Computed properties of LaY5Ni4Au4 (P1)

This crystal was derived from La3Ni2Au2 (C2/m; itself a constructed crystal) by replacing 83.3% of the La by Y in an ordered pattern.

We optimised the atoms and lattice with plane-wave r2SCAN. For comparison we relaxed it with the hybrid HSE06 and PBEsol.

Computing times, on virtual CPUs of a shared AMD EPYC server
Method | k-points | One run
r2SCAN | 7×5×5 | 4.5 min on 2 CPUs
PBEsol | 7×5×5 | 2.9 min on 2 CPUs
r2SCAN (second run) | 7×5×5 | 4.1 min on 2 CPUs
HSE06 | 7×5×5 | 2.5 min on 16 CPUs
One run is the wall time to compute the 14-atom cell from scratch, at fixed geometry with those k-points, plus any analysis of its bands, orbitals and charges, which differs between methods.

The properties listed below are for a state with no moment on Ni. HSE06 tends to make a metal's bands too wide and its moments too large, so a GGA is often nearer to measurement. The density of states is a broadened average over interpolated bands, and can be 20% or more from the value at the Fermi level itself.

Formation energy (eV/atom): r2SCAN gives −0.690, HSE06 gives −0.661, PBEsol gives −0.654
Volume per atom (Å³): r2SCAN gives 21.47, HSE06 gives 21.58, PBEsol gives 20.81
Density of states within 0.4 eV of E_F (states/eV per atom): r2SCAN gives 0.65, HSE06 gives 0.50, PBEsol gives 0.69

It has no band gap in r2SCAN, and the states at the Fermi level are mainly Y d and Ni d. It has none in HSE06 either.

At 0 K, the machine-learned potential MACE-MPA-0 finds no imaginary vibration in a supercell of 28 atoms. Its r2SCAN energy of mixing from La3Ni2Au2 and Y3Ni2Au2 in the C2/m structure is +9 meV/atom.

The crystal is triclinic (P1). Its primitive cell in extended XYZ format, in Å:
14
Lattice="5.3658 1.9214 -0.0029 -0.0042 7.6973 0.0021 2.5795 -1.9237 7.2731" pbc="T T T"
Ni 3.111 7.699 0.443
Ni 3.114 3.844 0.427
Ni 4.846 -0.001 6.785
Ni 4.842 3.848 6.831
Y 0.002 7.688 0.01
Y 7.922 3.852 7.229
Y 5.435 1.9 4.825
Y 5.475 5.798 4.835
Y 2.484 5.78 2.451
La 2.473 1.915 2.465
Au 3.044 -0.082 4.886
Au 3.083 3.925 4.896
Au 4.917 7.631 2.402
Au 4.838 3.917 2.422